Relaxed structures from a DFT study of a free-standing (-111) film of 5 cation layers cut from monoclinic (P21/c) HfO2; at +3% biaxial strain, bare

They can include metastable forms, forms that only their symmetry keeps from distorting, and reference structures, such as a clean host or a free molecule. Many lattices were held, and may come from another functional. Learned potentials proposed many of the starting structures, and made any amorphous part.

A bulk crystal (HfO2), relaxed in r2SCAN+rVV10 with the lattice of the film's plane held:
{"group": "P-1", "cell": {"a": 5.15, "b": 5.222, "c": 5.339, "alpha": 87.99, "beta": 82.15, "gamma": 87.7}, "sites": [["Hf", "2i", 0.2738, 0.4555, 0.2882], ["Hf", "2i", 0.2744, 0.0364, 0.793], ["O", "2i", 0.0671, 0.1735, 0.148], ["O", "2i", 0.0683, 0.3259, 0.6453], ["O", "2i", 0.447, 0.7582, 0.5259], ["O", "2i", 0.4563, 0.7425, 0.0287]]}

A film (20 Hf and 40 O atoms), relaxed in r2SCAN+rVV10:
60
Lattice="6.8936 0 0 3.3178 6.7038 0 0 0 28.7" pbc="T T F"
O 8.844 4.237 6.988
O 5.778 3.336 7.484
O 3.678 6.675 7.583
Hf 3.702 4.304 7.888
O 3.571 2.186 7.958
Hf 5.607 1.358 8.116
O 7.482 6.45 8.092
Hf 2.216 0.646 8.404
Hf 7.418 4.348 8.379
O 7.658 2.139 8.906
O 5.358 5.337 9.043
O 2.475 4.503 9.428
O 5.407 1.604 10.057
O 2.513 0.871 10.45
O 7.146 4.132 10.621
Hf 7.383 1.849 10.956
Hf 5.596 5.477 11.154
O 3.622 6.484 11.158
O 4.244 3.927 11.427
Hf 9.169 4.901 11.392
Hf 4.051 1.881 11.617
O 7.65 6.318 11.943
O 2.041 2.819 12.077
O 6.002 2.079 12.454
O 5.439 5.872 13.153
O 2.522 5.081 13.562
O 3.803 1.635 13.697
Hf 7.378 6.039 14.034
O 7.213 3.984 14.228
Hf 2.275 3.042 14.258
Hf 5.865 2.401 14.443
O 0.927 1.459 14.473
Hf 4.08 6.107 14.667
O 4.337 3.808 15.003
O 5.618 0.362 15.139
O 6.02 6.275 15.548
O 2.139 3.365 16.246
O 6.099 2.624 16.623
O 3.808 5.829 16.758
Hf 4.089 3.562 17.083
Hf 5.865 0.542 17.309
O 3.896 1.516 17.273
O 7.836 5.663 17.543
Hf 5.862 6.67 17.547
Hf 7.651 3.594 17.744
O 0.994 1.311 18.079
O 5.627 4.572 18.25
O 2.733 3.839 18.643
O 5.665 0.941 19.272
O 2.782 0.106 19.658
O 7.376 3.305 19.795
Hf 0.723 1.095 20.321
Hf 5.924 4.798 20.296
Hf 2.533 4.085 20.584
O 3.976 5.698 20.607
O 4.569 3.258 20.743
Hf 4.438 1.139 20.813
O 7.78 5.473 21.118
O 2.363 2.107 21.216
O 6.191 1.206 21.712
